Relaxed point defects in Mg2CdZn2Te5 (I-4m2)

Each is one defect in a periodic cell, named by the atoms that it adds and removes. Nearby atoms may have rearranged, and its site needn't be the most stable one. Unless it was free, the lattice is the bulk crystal's, which may come from another functional.

Au in place of one Zn atom (AuCd5Mg10Te25Zn9, charge +1, atomic moments summing to 1.3 μB), relaxed in r2SCAN+rVV10:
50
Lattice="8.8912 4.4456 0 4.4456 -8.8912 0 2.2228 2.2228 -15.9224" pbc="T T T"
Cd 11.117 2.217 -15.886
Te 6.672 -4.447 -14.207
Te 11.106 -4.449 -14.219
Te 6.672 -0.001 -14.221
Te 11.097 -0.016 -14.199
Te 11.118 4.459 -14.212
Zn 4.447 -0.007 -12.755
Zn 13.33 -0.013 -12.75
Zn 8.88 4.449 -12.761
Zn 8.894 -4.452 -12.75
Zn 8.88 0.001 -12.729
Te 4.447 -2.227 -11.29
Te 8.884 -2.228 -11.279
Te 13.336 -2.229 -11.286
Te 4.455 2.218 -11.292
Te 8.894 2.236 -11.286
Mg 6.675 -6.671 -9.629
Mg 6.664 -2.237 -9.607
Mg 11.111 -2.226 -9.618
Mg 6.671 2.225 -9.616
Mg 11.12 2.231 -9.617
Te 11.127 -4.447 -7.952
Te 2.231 0.012 -7.954
Te 6.668 0.001 -7.963
Te 11.121 0.002 -7.97
Te 6.675 -4.465 -7.947
Mg 4.448 -4.451 -6.309
Mg 8.898 -4.449 -6.302
Mg 4.451 -0.005 -6.304
Mg 8.898 -0.003 -6.329
Mg 8.906 4.442 -6.3
Te 4.313 -6.67 -4.61
Te 4.451 -2.229 -4.642
Te 8.85 -2.218 -4.648
Te 4.597 2.218 -4.609
Te 8.947 2.212 -4.647
Au 6.679 -6.66 -3.303
Zn 2.251 -2.279 -3.183
Zn 6.653 -2.164 -3.185
Zn 11.016 -2.227 -3.149
Zn 6.784 2.223 -3.146
Te 6.667 -4.397 -1.731
Te 11.12 -4.447 -1.698
Te 2.235 -0.041 -1.739
Te 6.688 0.007 -1.681
Te 11.105 -0.01 -1.682
Cd 4.465 -8.878 -0.012
Cd 4.45 -4.458 -0.006
Cd 8.886 -4.455 -0.012
Cd 4.449 0.003 -0.011

Au in place of one Zn atom (AuCd10Mg20Te50Zn19, charge -1), relaxed in r2SCAN+rVV10:
100
Lattice="13.3368 -4.4456 0 -4.4456 -13.3368 0 2.2228 2.2228 -15.9224" pbc="T T T"
Te 6.672 -13.335 -14.221
Te 11.117 -13.339 -14.233
Te 2.225 -8.886 -14.236
Te 6.674 -8.89 -14.226
Te 11.116 -8.886 -14.212
Te 2.233 -4.439 -14.214
Te 6.675 -4.446 -14.229
Te 11.119 -4.444 -14.223
Te 2.219 -0.002 -14.21
Te 6.679 -0.002 -14.212
Zn 4.452 -13.334 -12.764
Zn 8.903 -13.331 -12.772
Zn 0.005 -8.885 -12.775
Zn 4.444 -8.885 -12.78
Zn 8.897 -8.886 -12.768
Zn 0.008 -4.435 -12.767
Zn 4.453 -4.436 -12.77
Zn 8.897 -4.442 -12.772
Zn 13.341 -4.441 -12.761
Zn 4.451 0.003 -12.768
Te 8.897 -15.553 -11.29
Te 0 -11.109 -11.292
Te 4.444 -11.104 -11.298
Te 8.898 -11.109 -11.292
Te 0 -6.661 -11.294
Te 4.45 -6.661 -11.3
Te 8.881 -6.666 -11.294
Te 13.337 -6.664 -11.282
Te 4.45 -2.22 -11.287
Te 8.902 -2.225 -11.294
Mg -2.219 -11.114 -9.621
Mg 2.223 -11.112 -9.63
Mg 6.666 -11.104 -9.643
Mg 11.119 -11.123 -9.625
Mg 2.227 -6.655 -9.644
Mg 6.663 -6.667 -9.63
Mg 11.105 -6.681 -9.638
Mg 2.225 -2.212 -9.625
Mg 6.677 -2.23 -9.636
Mg 11.12 -2.221 -9.626
Te 2.236 -13.348 -7.998
Te 6.657 -13.319 -7.998
Te -2.221 -8.893 -7.969
Te 2.24 -8.872 -8.002
Te 6.67 -8.888 -7.978
Te 11.117 -8.897 -7.974
Te 11.093 -4.461 -7.998
Te 2.218 -4.441 -7.978
Te 6.658 -4.449 -7.973
Te 2.218 0.001 -7.969
Mg 0.015 -13.326 -6.32
Mg 4.446 -13.338 -6.321
Mg 8.876 -13.343 -6.319
Mg 0.021 -8.899 -6.32
Mg 4.444 -8.895 -6.32
Mg 8.893 -8.895 -6.314
Mg 0.001 -4.445 -6.305
Mg 4.437 -4.44 -6.311
Mg 8.887 -4.439 -6.317
Mg 13.314 -4.434 -6.319
Te 8.773 -15.556 -4.729
Te 0.111 -11.113 -4.73
Te 4.487 -11.115 -4.666
Te 8.914 -11.111 -4.662
Te -0.004 -6.67 -4.659
Te 4.443 -6.672 -4.663
Te 8.883 -6.665 -4.664
Te -0.005 -2.219 -4.663
Te 4.418 -2.222 -4.663
Te 8.844 -2.22 -4.661
Au -2.229 -11.113 -3.324
Zn 6.645 -15.547 -3.214
Zn 2.241 -11.116 -3.218
Zn 6.696 -11.119 -3.192
Zn 11.119 -11.103 -3.151
Zn 2.214 -6.688 -3.183
Zn 6.663 -6.664 -3.182
Zn 11.113 -6.645 -3.187
Zn 2.21 -2.228 -3.155
Zn 6.635 -2.212 -3.188
Te -2.224 -13.375 -1.744
Te 2.215 -13.33 -1.73
Te 6.675 -13.335 -1.725
Te -2.224 -8.851 -1.744
Te 2.22 -8.907 -1.729
Te 6.676 -8.89 -1.729
Te 11.116 -8.852 -1.728
Te 2.218 -4.479 -1.729
Te 6.664 -4.441 -1.724
Te 11.114 -4.426 -1.731
Cd -0.04 -13.347 -0.035
Cd 4.444 -13.337 -0.027
Cd 8.932 -13.325 -0.034
Cd -0.038 -8.874 -0.039
Cd 4.44 -8.892 -0.026
Cd 8.902 -8.896 -0.015
Cd -0.002 -4.443 -0.012
Cd 4.434 -4.439 -0.015
Cd 8.899 -4.445 -0.019
Cd 0.035 -0.015 -0.037

Au in place of one Zn atom (AuCd10Mg20Te50Zn19, atomic moments summing to 0.6 μB), relaxed in r2SCAN+rVV10:
100
Lattice="13.3368 -4.4456 0 -4.4456 -13.3368 0 2.2228 2.2228 -15.9224" pbc="T T T"
Cd 6.669 -11.113 -15.907
Te 6.673 -13.341 -14.206
Te 11.13 -13.34 -14.242
Te 2.218 -8.886 -14.244
Te 6.672 -8.883 -14.206
Te 11.127 -8.892 -14.219
Te 2.222 -4.441 -14.218
Te 6.674 -4.437 -14.21
Te 11.116 -4.447 -14.205
Te 2.232 0.006 -14.219
Te 6.675 0.007 -14.214
Zn 4.449 -13.332 -12.755
Zn 8.908 -13.331 -12.77
Zn 0.007 -8.886 -12.768
Zn 4.438 -8.886 -12.769
Zn 8.899 -8.889 -12.761
Zn 0.007 -4.44 -12.752
Zn 4.449 -4.442 -12.76
Zn 8.893 -4.44 -12.754
Zn 13.345 -4.437 -12.761
Zn 4.452 0.005 -12.76
Te 8.904 -15.552 -11.287
Te -0.001 -11.108 -11.287
Te 4.446 -11.105 -11.289
Te 8.906 -11.113 -11.288
Te 0 -6.667 -11.283
Te 4.443 -6.666 -11.292
Te 8.898 -6.665 -11.286
Te 13.344 -6.658 -11.281
Te 4.441 -2.216 -11.285
Te 8.892 -2.217 -11.28
Mg -2.217 -11.107 -9.613
Mg 2.223 -11.107 -9.628
Mg 6.673 -11.111 -9.634
Mg 11.12 -11.127 -9.612
Mg 2.225 -6.664 -9.627
Mg 6.667 -6.667 -9.634
Mg 11.119 -6.664 -9.623
Mg 2.226 -2.202 -9.61
Mg 6.666 -2.218 -9.623
Mg 11.121 -2.218 -9.628
Te 2.219 -13.327 -7.963
Te 6.67 -13.331 -7.973
Te 2.229 -8.886 -7.968
Te 6.666 -8.887 -7.98
Te 11.115 -8.891 -7.974
Te 2.225 -4.439 -7.977
Te 6.671 -4.448 -7.976
Te 11.121 -4.438 -7.966
Te -2.218 -8.898 -7.937
Te 2.224 0.02 -7.938
Mg 0.005 -13.327 -6.276
Mg 4.45 -13.334 -6.307
Mg 8.884 -13.33 -6.287
Mg 0.015 -8.891 -6.286
Mg 4.453 -8.886 -6.31
Mg 8.889 -8.88 -6.321
Mg 0.003 -4.44 -6.324
Mg 4.448 -4.448 -6.318
Mg 8.89 -4.443 -6.31
Mg 13.331 -4.431 -6.28
Te 4.499 -11.109 -4.656
Te 8.903 -11.09 -4.656
Te 0.013 -6.651 -4.663
Te 4.443 -6.665 -4.652
Te 8.883 -6.666 -4.652
Te -0.01 -2.23 -4.66
Te 4.437 -2.235 -4.653
Te 8.842 -2.22 -4.654
Te 8.762 -15.543 -4.63
Te 0.133 -11.102 -4.62
Au -2.221 -11.109 -3.259
Zn 6.581 -15.543 -3.156
Zn 2.318 -11.115 -3.153
Zn 6.694 -11.113 -3.168
Zn 11.13 -11.032 -3.205
Zn 2.222 -6.679 -3.179
Zn 6.662 -6.664 -3.173
Zn 11.109 -6.649 -3.185
Zn 2.211 -2.292 -3.198
Zn 6.647 -2.219 -3.167
Te -2.221 -13.424 -1.774
Te -2.214 -8.793 -1.783
Te 2.236 -13.336 -1.709
Te 6.66 -13.327 -1.707
Te 2.237 -8.895 -1.715
Te 6.674 -8.888 -1.719
Te 11.117 -8.847 -1.719
Te 2.225 -4.482 -1.717
Te 6.669 -4.443 -1.715
Te 11.106 -4.432 -1.721
Cd -0.024 -13.342 -0.039
Cd 8.92 -13.335 -0.039
Cd -0.021 -8.882 -0.044
Cd 4.455 -8.884 0.002
Cd 8.898 -8.884 -0.007
Cd 0.003 -4.439 -0.011
Cd 4.443 -4.441 -0.005
Cd 8.889 -4.449 0.001
Cd 0.026 -0.005 -0.047
